Relaxed surfaces of BaSrTi2O6 (P4/mmm)

Miller indices refer to the conventional cell with roughly a = 4.0 Å, c = 8.0 Å. A slab's termination, or an adsorbate's site, needn't be the most stable one. Unless it was free, the lattice is the bulk crystal's, which may come from another functional.

A (212) slab (7 Ba, 42 O, 7 Sr and 14 Ti atoms), relaxed in r2SCAN with the first 26 atoms held:
70
Lattice="8.8327 0 0 -1.7678 8.6571 0 0 0 27.1183" pbc="T T F"
Ti 2.611 1.435 11.916
Sr -0.003 3.607 11.933
O 1.704 5.759 11.906
Ti 6.215 5.778 11.949
Ba 3.529 7.935 11.933
O 7.122 1.454 11.96
O 4.413 1.803 12.739
O -0.887 6.132 12.739
O 0.82 8.284 12.712
O 6.238 3.979 12.766
Sr 8.83 -0.001 13.546
O 1.704 2.152 13.519
Ba 3.529 4.328 13.546
Ti 0.843 6.485 13.529
Ti 6.215 2.171 13.562
O 5.354 6.504 13.573
O 0.82 4.677 14.325
O 6.238 0.372 14.379
O 7.946 2.524 14.352
O 2.646 6.853 14.352
Ti 0.843 2.878 15.142
O -0.063 7.201 15.132
Ba 3.529 0.721 15.159
O 5.354 2.897 15.186
Sr 7.062 5.049 15.159
Ti 4.448 7.221 15.175
O 7.252 4.816 7.522
O 3.677 0.659 7.573
Ba 5.468 6.363 8.449
Sr 1.932 2.004 8.702
O 3.66 4.176 8.799
Ti -0.733 4.217 8.897
O -1.509 8.497 8.875
Ti 2.732 8.573 8.883
O 6.264 0.314 9.34
O 0.982 4.66 9.322
O 2.643 6.784 9.319
O 8.075 2.439 9.375
Ti 8.109 0.59 10.139
Ti 2.762 4.95 10.096
O 3.505 0.661 10.267
Ba 5.381 2.835 10.333
O 7.182 5.042 10.29
Sr 0.054 7.151 10.455
O 0.926 1.078 11.115
O 2.62 3.179 11.067
O 4.492 5.406 11.075
O 6.246 7.533 11.131
O 0.812 1.122 15.961
O 2.566 3.25 16.015
O 4.438 5.476 16.025
O 6.132 7.577 15.976
Sr 7.003 1.505 16.637
O -0.125 3.613 16.801
Ba 1.676 5.821 16.76
O 3.553 7.994 16.824
Ti 4.296 3.707 16.995
Ti -1.051 8.066 16.952
O -1.016 6.216 17.716
O 4.418 1.871 17.77
O 6.075 3.997 17.773
O 0.794 8.342 17.751
Ti 4.326 0.083 18.207
O 8.566 0.156 18.217
Ti 7.791 4.438 18.195
O 3.396 4.477 18.292
Sr 5.129 6.655 18.39
Ba 1.592 2.295 18.646
O 3.384 8.001 19.519
O -0.19 3.842 19.569

A (311) slab (9 Ba, 54 O, 9 Sr and 18 Ti atoms), relaxed in r2SCAN with the first 35 atoms held:
90
Lattice="8.8327 0 0 -3.5294 11.3144 0 0 0 27.2062" pbc="T T F"
O 1.825 1.215 11.603
Ti 6.147 1.259 11.586
O 4.477 6.872 11.603
O 7.949 0.414 11.901
Ba 1.768 6.071 11.901
O -0.941 5.271 12.199
Ti -2.611 10.884 12.216
O 1.71 10.928 12.199
Sr 5.3 4.416 12.518
O -0.881 10.073 12.518
O 2.709 3.56 12.837
O 5.361 9.217 12.837
Ti 0.85 9.262 12.82
Ba 0 2.76 13.135
O 2.652 8.417 13.135
O 6.124 1.96 13.433
O -0.057 7.617 13.433
Ti 4.454 7.573 13.45
Sr 3.532 1.104 13.752
O 6.184 6.761 13.752
O 0.941 0.249 14.071
O 3.593 5.906 14.071
Ti -0.918 5.95 14.055
O 0.884 5.106 14.369
Ba 3.536 10.763 14.369
Ti 2.686 4.261 14.684
O 7.008 4.305 14.668
O 0.827 9.963 14.668
O 4.416 3.45 14.986
Sr -1.765 9.107 14.986
O 1.825 2.595 15.305
Ti 6.147 2.639 15.289
O 4.477 8.252 15.305
O 7.949 1.794 15.604
Ba 1.768 7.451 15.604
O -3.012 10.548 7.651
Ba 1.628 4.598 8.278
O -0.925 3.679 8.581
O 1.692 9.44 8.642
O -0.81 8.615 8.679
Ti -2.52 9.255 8.669
O 2.767 2.156 9.14
Sr 5.366 2.995 9.114
O 5.164 7.832 9.052
Ti 0.932 8.001 9.199
Ba -0.028 1.257 9.275
O 2.602 6.875 9.276
O -0.002 6.113 9.664
O 6.114 0.727 9.795
Ti 4.424 6.283 9.875
O 6.084 5.369 9.952
Sr 0.168 11.091 9.994
O 3.597 4.553 10.116
Ti -0.945 4.556 10.169
O -2.559 10.139 10.321
Ba 3.495 9.498 10.548
O 0.921 3.681 10.608
Ti 2.629 2.787 10.884
O 6.97 2.97 11.042
O 0.817 8.515 10.981
O 4.402 2.116 11.321
Sr -1.681 7.627 11.319
Ti 0.878 0.927 15.983
O 5.279 1.056 15.957
O -0.912 6.629 15.96
Sr 5.304 5.926 16.081
O 2.649 0.057 16.197
O 5.394 10.567 16.474
O 2.724 4.918 16.608
Ti 0.891 10.638 16.717
O 2.702 9.873 16.906
Ba -0.013 4.046 16.965
O 5.99 3.46 17.206
Sr 3.485 2.388 17.299
O 0.024 8.91 17.332
Ti 4.398 9.125 17.374
O -2.489 8.199 17.537
O 0.979 1.577 17.736
Ti -0.942 7.288 17.666
O 3.694 7.26 17.754
Ti 2.772 5.823 18.221
O 4.252 0.173 18.292
O 0.998 6.256 18.267
Ba 6.929 0.881 18.406
O 7.017 5.731 18.454
Sr -1.757 10.549 18.466
Ti 5.878 4.305 18.867
O 4.669 9.927 18.904
O 3.976 4.591 19.025
O 6.568 3.088 19.838

A (211) slab (6 Ba, 36 O, 6 Sr and 12 Ti atoms), relaxed in r2SCAN with the first 25 atoms held:
60
Lattice="8.8327 0 0 3.5355 8.0975 0 0 0 26.5639" pbc="T T F"
O 7.949 1.35 11.349
Sr 5.3 5.399 11.349
Ti 0.918 0.563 11.789
O 5.24 0.605 11.766
O 2.709 4.602 11.795
Ba 8.833 3.856 12.211
O 6.184 7.905 12.211
O 6.124 3.111 12.628
Ti 7.914 7.15 12.634
O 3.593 7.108 12.657
Sr 3.532 2.314 13.074
O 9.717 6.363 13.074
O 0.941 1.517 13.519
Ti 2.686 5.576 13.513
O 7.008 5.617 13.49
Ba 7.065 0.772 13.936
O 4.416 4.821 13.936
O 4.356 0.026 14.353
O 1.825 4.024 14.381
Ti 6.147 4.065 14.358
O 7.949 3.278 14.798
Sr 5.3 7.327 14.798
O 5.24 2.533 15.215
Ti 9.751 2.491 15.238
O 11.542 6.53 15.244
O 3.917 7.588 7.358
O 6.586 6.246 8.34
O 2.581 2.451 8.497
Ti 4.685 6.535 8.452
Ba 8.88 1.782 8.562
O 9.486 4.621 9.171
O 3.667 5.161 9.166
O 6.178 1.025 9.303
Ti 7.786 5.15 9.324
Sr 3.627 0.495 9.622
Ti 2.834 3.52 9.852
O 6.957 3.709 9.961
O 4.617 7.622 9.98
Ba 10.654 6.848 10.415
O 4.374 2.807 10.521
Ti 6.164 1.996 10.793
O 7.886 6.223 10.808
O 1.708 2.086 10.928
O 2.655 1.668 15.61
Ba 8.856 5.77 15.823
O 8.911 0.941 16.186
Ti 4.469 1.065 16.211
O 5.986 5.069 16.157
Sr 3.341 4.179 16.484
O 6.257 0.289 16.621
O 9.777 3.316 16.92
Ti 11.437 7.377 16.905
O 7.049 7.555 17.065
Ba 7.023 2.824 17.48
O 4.257 2.108 17.673
O 10.777 5.995 17.693
Ti 6.016 6.149 17.677
O 4.395 7.05 17.822
Sr 1.891 1.277 17.942
O 6.66 5.046 18.827

A (311) slab (9 Ba, 54 O, 9 Sr and 18 Ti atoms), relaxed in r2SCAN with the first 37 atoms held:
90
Lattice="8.8327 0 0 -3.5294 11.3144 0 0 0 28.1421" pbc="T T F"
O 7.949 0.414 11.901
Ba 1.768 6.071 11.901
O -0.941 5.271 12.199
Ti -2.611 10.884 12.216
O 1.71 10.928 12.199
Sr 5.3 4.416 12.518
O -0.881 10.073 12.518
O 2.709 3.56 12.837
O 5.361 9.217 12.837
Ti 0.85 9.262 12.82
Ba 0 2.76 13.135
O 2.652 8.417 13.135
O 6.124 1.96 13.433
O -0.057 7.617 13.433
Ti 4.454 7.573 13.45
Sr 3.532 1.104 13.752
O 6.184 6.761 13.752
O 0.941 0.249 14.071
O 3.593 5.906 14.071
Ti -0.918 5.95 14.055
O 0.884 5.106 14.369
Ba 3.536 10.763 14.369
Ti 2.686 4.261 14.684
O 7.008 4.305 14.668
O 0.827 9.963 14.668
O 4.416 3.45 14.986
Sr -1.765 9.107 14.986
O 1.825 2.595 15.305
Ti 6.147 2.639 15.289
O 4.477 8.252 15.305
O 7.949 1.794 15.604
Ba 1.768 7.451 15.604
Ti 0.918 0.95 15.918
O 5.24 0.994 15.902
O -0.941 6.651 15.902
O 2.649 0.139 16.221
Sr 5.3 5.796 16.221
O -2.898 10.615 7.722
O 1.695 9.315 8.613
Ti -2.524 9.229 8.677
O -0.824 8.602 8.795
O 5.173 7.763 9.032
Ti 0.942 7.901 9.206
Ba -0.101 1.246 9.332
O 2.653 6.904 9.505
O -0.043 6.078 9.743
O 6.215 0.543 9.811
Ti 4.366 6.255 9.865
O 6.165 5.391 10.091
Sr 0.24 10.967 10.072
O 3.595 4.51 10.425
Ti -1 4.718 10.431
O -2.627 10.051 10.358
O 0.953 3.539 10.538
Ba 3.497 9.442 10.578
O 7.102 2.925 10.912
O 0.805 8.51 10.993
Ti 2.683 3.021 11.068
O 4.315 1.992 11.198
Sr -1.734 7.721 11.309
O 1.816 1.118 11.415
Ti 6.142 1.335 11.394
O 4.471 6.875 11.593
O 2.66 4.846 16.533
O 5.357 10.585 16.52
Ti 0.887 10.697 16.58
Ba 0.045 4.183 16.867
O 2.667 9.785 16.927
O 6.062 3.332 17.194
O 0.007 8.955 17.165
Ti 4.451 9.059 17.168
Sr 3.436 2.442 17.306
O 6.228 8.17 17.427
O 0.957 1.566 17.721
O 3.741 7.206 17.704
Ti -0.895 7.436 17.89
Ba 7.119 0.91 18.221
O 0.963 6.467 18.208
O 4.31 0.005 18.338
Sr -1.739 10.511 18.442
O 6.815 5.726 18.549
Ti 2.775 5.941 18.591
Ti 5.91 4.129 18.858
O 4.062 4.468 18.907
O 4.526 9.63 18.981
Ba 1.643 8.918 19.426
O -1.007 8.251 19.529
Sr 5.387 7.487 19.767
O 6.613 2.921 19.855
O 3.002 6.747 20.141

A (102) slab (4 Ba, 24 O, 4 Sr and 8 Ti atoms), relaxed in r2SCAN with the first 16 atoms held:
40
Lattice="3.9515 0 0 0 11.174 0 0 0 27.0205" pbc="T T F"
O 0 11.124 12.044
Ba 0 2.79 12.09
O 0 5.63 12.137
Ti 1.976 5.612 12.119
Sr 0 8.377 12.09
Ti 1.976 11.142 12.062
O 1.976 9.726 13.44
O 1.976 1.393 13.487
O 1.976 4.233 13.534
O 1.976 6.98 13.487
O 0 8.329 14.837
O 0 2.835 14.93
Ti 1.976 2.817 14.912
Sr 0 5.582 14.884
Ti 1.976 8.347 14.855
Ba 0 11.169 14.884
O 1.976 6.996 8.148
O 1.976 1.104 8.207
O 0 2.87 9.145
Ba 0 5.584 9.171
Ti 1.976 2.481 9.253
O 0 8.613 9.305
Sr 0 11.13 9.333
Ti 1.976 8.245 9.36
O 1.976 4.386 10.62
O 1.976 10.009 10.551
O 1.976 1.506 10.78
O 1.976 7.181 10.838
O 1.976 4.377 16.115
O 1.976 9.898 16.229
O 1.976 7.143 16.349
O 1.976 1.646 16.417
Ti 1.976 5.321 17.647
Sr 0 2.775 17.652
O 0 5.684 17.748
Ti 1.976 11.022 17.684
O 0 0.243 17.758
Ba 0 8.372 17.803
O 1.976 3.94 18.704
O 1.976 9.78 18.889

A (101) slab (6 Ba, 36 O, 6 Sr and 12 Ti atoms), relaxed in r2SCAN with the first 24 atoms held:
60
Lattice="7.9029 0 0 0 8.8327 0 0 0 26.4019" pbc="T T F"
Sr 0 1.765 11.434
Sr 3.951 1.765 11.434
O 1.976 6.181 11.434
O 5.927 6.181 11.434
O 1.976 3.472 12.288
O 5.927 3.472 12.288
O 0 8.006 12.347
Ti 1.976 7.983 12.335
O 3.951 8.006 12.347
Ti 5.927 7.983 12.335
O 1.976 0.881 13.201
O 5.927 0.881 13.201
Ba 0 5.297 13.201
Ba 3.951 5.297 13.201
O 0 2.588 14.055
Ti 1.976 2.611 14.067
O 3.951 2.588 14.055
Ti 5.927 2.611 14.067
O 1.976 7.122 14.114
O 5.927 7.122 14.114
O 1.976 4.413 14.968
O 5.927 4.413 14.968
Sr 0 8.83 14.968
Sr 3.951 8.83 14.968
O 7.043 1.195 7.739
O 1.554 8.415 7.913
Sr 7.763 3.595 8.116
O 4.016 0.747 8.558
O 1.8 5.207 8.814
O 6.04 5.292 8.837
Ti 2.204 0.838 8.877
Ti 5.802 1.093 8.926
Ba 3.841 6.767 9.214
O 1.622 2.537 9.436
Ba 0.03 7.053 9.537
O 5.977 2.667 9.731
O 6.067 0.005 10.43
Ti 1.914 4.421 10.438
O 3.915 4.357 10.518
Ti 5.853 4.513 10.5
O 2.015 0.083 10.561
O 7.888 4.349 10.591
O 5.966 1.678 15.841
O 3.936 6.246 15.811
Ti 1.902 6.082 15.902
O 7.866 6.237 15.884
O 2.115 1.757 15.972
Ti 5.865 6.174 15.964
O 2.026 7.928 16.671
Ba 3.982 3.541 16.865
O 5.574 8.057 16.966
Ba 7.793 3.827 17.188
Ti 1.851 0.669 17.476
Ti 6.156 0.924 17.525
O 2.089 5.302 17.565
O 5.751 5.387 17.588
O 0.064 1.015 17.844
Sr 3.812 7 18.286
O 5.505 2.179 18.489
O 3.091 0.567 18.663

A (001) slab (4 Ba, 24 O, 4 Sr and 8 Ti atoms), relaxed in r2SCAN with the first 20 atoms held:
40
Lattice="7.9029 0 0 0 7.9029 0 0 0 21.6845" pbc="T T F"
Ti 1.976 1.976 8.642
Ti 5.927 1.976 8.642
Ti 1.976 5.927 8.642
Ti 5.927 5.927 8.642
O 1.976 0 8.668
O 5.927 0 8.668
O 0 1.976 8.668
O 3.951 1.976 8.668
O 1.976 3.951 8.668
O 5.927 3.951 8.668
O 0 5.927 8.668
O 3.951 5.927 8.668
Sr 0 0 10.577
Sr 3.951 0 10.577
O 1.976 1.976 10.577
O 5.927 1.976 10.577
Sr 0 3.951 10.577
Sr 3.951 3.951 10.577
O 1.976 5.927 10.577
O 5.927 5.927 10.577
Ba 0 0 6.738
Ba 3.951 0 6.738
O 1.975 1.976 6.711
O 5.926 1.977 6.711
Ba 0 3.952 6.739
Ba 3.951 3.952 6.738
O 1.977 5.928 6.71
O 5.928 5.928 6.711
Ti 1.872 2.055 12.416
Ti 5.823 2.056 12.417
Ti 2.076 6.007 12.416
Ti 6.028 6.009 12.416
O 0.043 1.92 12.464
O 3.995 1.92 12.465
O 1.98 3.88 12.473
O 5.932 3.88 12.474
O 3.917 5.876 12.463
O 7.868 5.876 12.463
O 1.988 7.833 12.473
O 5.94 7.832 12.474

A (001) slab with H2O added as an adsorbate (4 Ba, 2 H, 25 O, 4 Sr and 8 Ti atoms), relaxed in r2SCAN with the first 12 atoms held:
43
Lattice="7.9029 0 0 0 7.9029 0 0 0 21.6845" pbc="T T F"
O 0.043 1.92 6.72
O 3.995 1.92 6.72
O 1.98 3.88 6.711
O 5.932 3.88 6.71
O 3.917 5.876 6.721
O 7.868 5.876 6.721
O 1.988 7.833 6.712
O 5.94 7.832 6.711
Ti 1.872 2.055 6.768
Ti 5.823 2.056 6.768
Ti 2.076 6.007 6.769
Ti 6.028 6.009 6.769
Sr 3.977 0.005 8.484
Sr 7.891 0.007 8.485
Sr 3.958 4.012 8.489
Sr 7.869 4.006 8.489
O 1.947 1.947 8.627
O 5.965 1.946 8.595
O 1.99 5.897 8.599
O 5.93 5.901 8.594
O 3.941 1.949 10.514
Ti 1.957 2.018 10.508
O 5.938 3.932 10.538
O 0.017 5.901 10.524
O 5.95 7.883 10.542
Ti 5.895 2.001 10.619
O 1.993 3.905 10.578
O 3.975 5.914 10.557
Ti 1.925 5.975 10.642
Ti 5.92 5.954 10.618
O 1.984 7.891 10.585
O 0.047 1.962 10.655
O 5.84 1.969 12.464
Ba 3.97 3.985 12.475
O 1.969 5.911 12.508
O 5.958 5.92 12.51
Ba 3.973 7.876 12.481
Ba 7.855 0.026 12.593
O 2.183 1.966 12.629
Ba 7.86 3.934 12.587
H 1.609 1.974 13.468
O 0.443 1.972 14.479
H 0.715 1.976 15.397

A (001) slab with H2O added as an adsorbate (4 Ba, 2 H, 25 O, 4 Sr and 8 Ti atoms), relaxed in r2SCAN with the first 8 atoms held:
43
Lattice="7.9029 0 0 0 7.9029 0 0 0 21.6845" pbc="T T F"
Ba 0 0 6.738
Ba 3.951 0 6.738
O 1.975 1.976 6.71
O 5.926 1.977 6.71
Ba 0 3.952 6.738
Ba 3.951 3.952 6.738
O 1.977 5.928 6.71
O 5.928 5.928 6.71
Ti 1.942 2.002 8.604
Ti 5.898 2.005 8.633
Ti 1.942 5.96 8.605
Ti 5.899 5.959 8.604
O 0.024 1.955 8.656
O 3.974 1.958 8.668
O 1.997 3.933 8.66
O 5.949 3.931 8.67
O 0.02 5.907 8.653
O 3.973 5.904 8.661
O 2 7.885 8.654
O 5.946 7.88 8.658
O 5.974 1.932 10.635
O 2 1.952 10.606
O 1.993 5.91 10.609
O 5.955 5.905 10.609
Sr 3.906 3.992 10.724
Sr 3.928 0.039 10.76
Sr 7.853 0.05 10.787
Sr 7.869 3.974 10.758
Ti 1.919 2.057 12.429
Ti 1.905 5.998 12.433
Ti 5.845 5.974 12.431
O 0.096 1.949 12.549
O 3.999 1.946 12.518
Ti 5.813 2.099 12.515
O 2.029 3.899 12.515
O 5.958 3.912 12.53
O 0.063 5.878 12.536
O 4.004 5.876 12.513
O 2.024 7.844 12.534
O 5.959 7.802 12.564
H 6.161 0.626 14.334
O 6.237 1.567 14.596
H 7.192 1.733 14.551

A (001) slab with H2O added as an adsorbate (4 Ba, 2 H, 25 O, 4 Sr and 8 Ti atoms), relaxed in r2SCAN with the first 12 atoms held:
43
Lattice="7.9029 0 0 0 7.9029 0 0 0 21.6845" pbc="T T F"
O 0.043 1.92 6.72
O 3.995 1.92 6.72
O 1.98 3.88 6.711
O 5.932 3.88 6.71
O 3.917 5.876 6.721
O 7.868 5.876 6.721
O 1.988 7.833 6.712
O 5.94 7.832 6.711
Ti 1.872 2.055 6.768
Ti 5.823 2.056 6.768
Ti 2.076 6.007 6.769
Ti 6.028 6.009 6.769
Sr 0.023 0.008 8.48
Sr 3.938 0.012 8.482
Sr 0.005 4.016 8.486
Sr 3.916 4.008 8.485
O 2.017 1.943 8.594
O 5.9 1.944 8.627
O 1.979 5.9 8.595
O 5.943 5.898 8.6
O 7.898 1.944 10.514
Ti 5.899 2.023 10.508
O 1.989 3.927 10.54
O 3.972 5.898 10.524
O 2.004 7.878 10.542
Ti 1.929 2.013 10.62
O 5.951 3.903 10.576
O 0.027 5.912 10.56
Ti 1.965 5.966 10.618
Ti 5.87 5.982 10.643
O 5.937 7.891 10.592
O 4.004 1.96 10.659
O 1.888 1.963 12.465
Ba 0.013 3.997 12.477
O 2.01 5.919 12.513
O 5.92 5.908 12.512
Ba 0.017 7.885 12.483
Ba 3.895 0.041 12.594
O 6.146 1.97 12.632
Ba 3.905 3.948 12.589
H 5.575 1.982 13.467
O 4.396 1.991 14.479
H 4.61 1.983 15.413

A (001) slab (4 Ba, 24 O, 4 Sr and 8 Ti atoms), relaxed in r2SCAN with the first 12 atoms held:
40
Lattice="7.9029 0 0 0 7.9029 0 0 0 21.6845" pbc="T T F"
O 0.043 1.92 6.72
O 3.995 1.92 6.72
O 1.98 3.88 6.711
O 5.932 3.88 6.71
O 3.917 5.876 6.721
O 7.868 5.876 6.721
O 1.988 7.833 6.712
O 5.94 7.832 6.711
Ti 1.872 2.055 6.768
Ti 5.823 2.056 6.768
Ti 2.076 6.007 6.769
Ti 6.028 6.009 6.769
Sr 0.003 0.033 8.466
Sr 3.955 0.034 8.466
Sr 3.933 3.986 8.466
Sr 7.884 3.986 8.466
O 1.986 1.944 8.602
O 5.937 1.945 8.602
O 1.982 5.896 8.602
O 5.934 5.897 8.602
O 0.015 1.956 10.555
Ti 1.941 2.013 10.608
O 3.966 1.956 10.555
Ti 5.892 2.014 10.608
O 1.988 3.928 10.554
O 5.94 3.928 10.554
O 0.015 5.907 10.556
O 3.967 5.907 10.556
Ti 1.943 5.965 10.609
Ti 5.894 5.965 10.609
O 1.988 7.88 10.554
O 5.94 7.88 10.554
Ba 3.934 0.017 12.46
Ba 7.884 0.017 12.46
O 1.98 1.965 12.512
O 5.932 1.965 12.512
Ba 3.933 3.968 12.46
Ba 7.885 3.968 12.46
O 1.981 5.916 12.512
O 5.933 5.916 12.512

A (001) slab with NH3 added as an adsorbate (4 Ba, 3 H, 1 N, 24 O, 4 Sr and 8 Ti atoms), relaxed in r2SCAN with the first 12 atoms held:
44
Lattice="7.9029 0 0 0 7.9029 0 0 0 21.6845" pbc="T T F"
O 0.043 1.92 6.72
O 3.995 1.92 6.72
O 1.98 3.88 6.711
O 5.932 3.88 6.71
O 3.917 5.876 6.721
O 7.868 5.876 6.721
O 1.988 7.833 6.712
O 5.94 7.832 6.711
Ti 1.872 2.055 6.768
Ti 5.823 2.056 6.768
Ti 2.076 6.007 6.769
Ti 6.028 6.009 6.769
Sr 0.005 0.032 8.467
Sr 3.95 0.033 8.467
Sr 3.932 3.987 8.466
Sr 7.885 3.987 8.468
O 1.982 1.945 8.607
O 5.941 1.945 8.599
O 1.981 5.899 8.604
O 5.936 5.899 8.6
O 3.963 1.952 10.548
O 5.932 3.929 10.538
O 3.965 5.915 10.549
O 5.942 7.882 10.542
O 0.019 1.956 10.564
Ti 1.939 2.022 10.61
Ti 5.891 2.01 10.598
O 1.991 3.925 10.557
O 0.018 5.913 10.557
Ti 1.939 5.967 10.619
Ti 5.893 5.972 10.598
O 1.985 7.879 10.571
Ba 3.963 3.97 12.441
Ba 3.939 0.017 12.463
Ba 7.879 0.021 12.471
O 1.994 1.968 12.538
O 5.924 1.959 12.498
Ba 7.845 3.972 12.479
O 1.989 5.903 12.528
O 5.928 5.929 12.501
H 1.916 2.961 14.281
H 1.963 4.608 14.554
N 1.653 3.714 14.934
H 2.101 3.565 15.828

A (001) slab with NH3 added as an adsorbate (4 Ba, 3 H, 1 N, 24 O, 4 Sr and 8 Ti atoms), relaxed in r2SCAN with the first 8 atoms held:
44
Lattice="7.9029 0 0 0 7.9029 0 0 0 21.6845" pbc="T T F"
Ba 0 0 6.738
Ba 3.951 0 6.738
O 1.975 1.976 6.71
O 5.926 1.977 6.71
Ba 0 3.952 6.738
Ba 3.951 3.952 6.738
O 1.977 5.928 6.71
O 5.928 5.928 6.71
Ti 1.954 1.994 8.594
Ti 1.945 5.949 8.602
Ti 5.897 5.95 8.59
O 5.932 7.882 8.605
O 0.034 1.958 8.677
O 3.952 1.979 8.667
Ti 5.9 1.978 8.707
O 1.981 3.94 8.659
O 5.952 3.96 8.734
O 0.019 5.923 8.66
O 3.967 5.901 8.67
O 2.005 7.889 8.677
O 5.944 1.84 10.602
O 2.022 1.974 10.626
O 1.987 5.891 10.617
O 5.96 6.095 10.622
Sr 3.923 0.053 10.736
Sr 7.847 0.065 10.726
Sr 3.894 3.919 10.7
Sr 7.883 3.929 10.704
O 5.925 3.977 12.328
Ti 1.891 2.053 12.447
Ti 5.845 5.83 12.396
Ti 1.889 5.991 12.428
O 0.074 1.992 12.525
O 2.071 3.898 12.548
O 4.038 5.957 12.508
O 1.983 7.848 12.53
O 4.033 1.901 12.573
O 0.06 5.85 12.555
Ti 5.811 2.108 12.752
O 6.149 7.835 12.792
H 6.857 7.901 13.446
N 6.019 2.179 14.655
H 6.877 2.421 15.131
H 5.283 2.01 15.326

A (001) slab with NH3 added as an adsorbate (4 Ba, 3 H, 1 N, 24 O, 4 Sr and 8 Ti atoms), relaxed in r2SCAN with the first 8 atoms held:
44
Lattice="7.9029 0 0 0 7.9029 0 0 0 21.6845" pbc="T T F"
Ba 0 0 6.738
Ba 3.951 0 6.738
O 1.975 1.976 6.71
O 5.926 1.977 6.71
Ba 0 3.952 6.738
Ba 3.951 3.952 6.738
O 1.977 5.928 6.71
O 5.928 5.928 6.71
Ti 1.944 2.004 8.602
Ti 5.894 2.007 8.641
Ti 1.943 5.958 8.604
Ti 5.897 5.958 8.602
O 0.028 1.958 8.667
O 3.971 1.955 8.659
O 1.999 3.934 8.662
O 5.947 3.933 8.663
O 0.021 5.905 8.656
O 3.971 5.908 8.664
O 1.996 7.884 8.658
O 5.95 7.876 8.663
O 5.954 1.943 10.622
O 2.026 1.953 10.61
O 1.991 5.91 10.617
O 5.955 5.888 10.611
Sr 3.92 3.985 10.742
Sr 3.931 0.044 10.762
Sr 7.854 0.05 10.767
Sr 7.858 3.971 10.76
Ti 1.911 2.049 12.427
Ti 1.908 5.994 12.433
Ti 5.854 5.994 12.428
O 0.088 1.945 12.515
Ti 5.824 2.077 12.527
O 2.025 3.899 12.537
O 5.958 3.903 12.546
O 4.005 5.883 12.533
O 5.965 7.817 12.528
O 4.002 1.941 12.555
O 0.058 5.88 12.556
O 2.019 7.846 12.551
H 6.797 0.93 14.69
N 6.228 1.769 14.703
H 6.778 2.534 15.071
H 5.418 1.615 15.289

A (001) slab (4 Ba, 24 O, 4 Sr and 8 Ti atoms), relaxed in r2SCAN with the first 8 atoms held:
40
Lattice="7.9029 0 0 0 7.9029 0 0 0 21.6845" pbc="T T F"
Ba 0 0 6.738
Ba 3.951 0 6.738
O 1.975 1.976 6.71
O 5.926 1.977 6.71
Ba 0 3.952 6.738
Ba 3.951 3.952 6.738
O 1.977 5.928 6.71
O 5.928 5.928 6.71
Ti 1.945 2.007 8.609
Ti 5.897 2.007 8.609
Ti 1.945 5.958 8.609
Ti 5.896 5.958 8.609
O 0.02 1.952 8.659
O 3.972 1.951 8.658
O 1.996 3.927 8.659
O 5.947 3.927 8.659
O 0.021 5.903 8.658
O 3.972 5.903 8.659
O 1.995 7.879 8.659
O 5.947 7.879 8.659
O 2.003 1.946 10.615
O 5.952 1.947 10.615
O 2.002 5.897 10.615
O 5.954 5.897 10.615
Sr 3.92 0.029 10.766
Sr 7.871 0.029 10.766
Sr 3.92 3.98 10.766
Sr 7.871 3.98 10.767
Ti 1.905 2.043 12.442
Ti 5.856 2.043 12.442
Ti 1.905 5.994 12.442
Ti 5.857 5.994 12.442
O 0.064 1.93 12.525
O 4.016 1.929 12.527
O 2.019 3.884 12.528
O 5.97 3.884 12.529
O 0.064 5.881 12.526
O 4.016 5.881 12.525
O 2.019 7.836 12.527
O 5.97 7.836 12.528
